Relaxed surfaces of Ta2Cs2KRb3O8 (R3)

Miller indices refer to the conventional cell with roughly a = 23.9 Å, c = 7.1 Å. A slab's termination, or an adsorbate's site, needn't be the most stable one. Unless it was free, the lattice is the bulk crystal's, which may come from another functional.

A (02-21) slab (12 Cs, 6 K, 48 O, 18 Rb and 12 Ta atoms), relaxed in r2SCAN with the first 49 atoms held:
96
Lattice="14.5998 0 0 -5.2487 13.6238 0 0 0 30.6379" pbc="T T F"
O -1.906 10.095 12.535
O 9.945 11.395 12.485
Ta -3.726 9.796 12.668
Cs 7.599 13.393 12.691
O 10.105 1.337 12.808
O 5.644 11.165 12.94
Rb 10.81 6.218 13.196
O 1.6 12.345 13.207
O 1.09 8.136 13.546
Ta 6.215 0.422 13.632
Cs -0.897 3.673 13.828
Ta 5.828 6.075 13.82
Rb 7.539 9.272 13.789
K 3.262 9.757 13.776
O 4.407 0.424 14.048
Rb 8.167 3.403 14.016
O 7.657 6.369 14.012
O 4.914 7.674 13.993
O 10.491 8.937 14.276
K 4.192 12.934 14.41
Rb -1.358 8.229 14.924
O 5.183 4.832 15.041
Cs -3.635 13.284 15.041
O 7.201 1 15.106
O 11.616 4.855 15.518
Cs 2.466 6.457 15.58
Rb 0.22 11.304 15.614
O 13.411 1.233 15.655
Rb 9.216 6.641 16.207
O 2.994 10.691 16.232
Rb 10.469 2.527 16.537
O 8.478 12.008 16.595
O 5.696 13.226 16.561
O -0.242 5.461 16.681
Rb 5.894 10.33 16.722
Cs 5.139 2.301 16.81
Rb 10.184 9.883 16.793
Ta 7.511 13.566 16.817
Ta -2.068 5.449 17.025
O -2.198 11.601 16.968
O -2.732 7.153 17.376
K 2.684 13.349 17.395
O 7.654 8.416 17.728
O 8.563 4.562 17.855
Ta 2.659 9.883 17.879
Cs 5.801 6.162 18.039
O 0.857 9.507 18.037
O 3.629 8.32 18.113
O 0.146 13.084 18.173
Cs 11.786 0.754 8.621
Cs 8.829 10.688 9.778
O 9.499 1.81 9.897
O 6.126 11.991 10.11
Rb -1.884 7.742 10.225
Rb 7.127 3.421 10.458
O 0.85 7.554 10.661
O 6.555 9.117 10.937
O 3.672 10.235 10.945
Rb 3.108 13.159 10.913
O 12.198 2.395 10.983
Rb 3.813 7.375 11.01
Rb 8.112 6.812 11.176
Ta 5.468 10.611 11.181
O 10.314 8.653 11.283
Ta 10.397 2.485 11.381
O 9.644 4.174 11.718
K 0.653 10.238 11.803
O 5.644 5.405 12.082
O 6.514 1.6 12.229
Ta 0.64 6.801 12.337
O -1.165 6.434 12.573
O 1.7 5.318 12.671
Cs 3.69 3.161 12.779
O 2.602 0.781 17.909
Cs 0.421 2.762 17.968
Ta -1.701 12.846 18.256
O 12.17 4.305 18.441
O 12.908 0.546 18.583
O 9.02 1.691 18.86
Rb -1.76 9.295 18.922
O 3.189 11.083 19.227
Ta 8.289 3.38 19.259
K 5.315 12.727 19.295
Ta 7.88 8.989 19.474
Rb 9.592 12.193 19.605
O 6.5 3.494 19.695
Rb 10.296 6.356 19.679
O 9.69 9.306 19.696
O 6.859 10.532 19.704
O -2.051 12.07 19.899
K 11.458 2.463 19.971
Rb 0.783 11.843 20.419
O 7.194 7.636 20.565
O 9.23 4.038 20.722
Cs 4.559 9.03 20.869
Cs 6.949 5.177 22.015
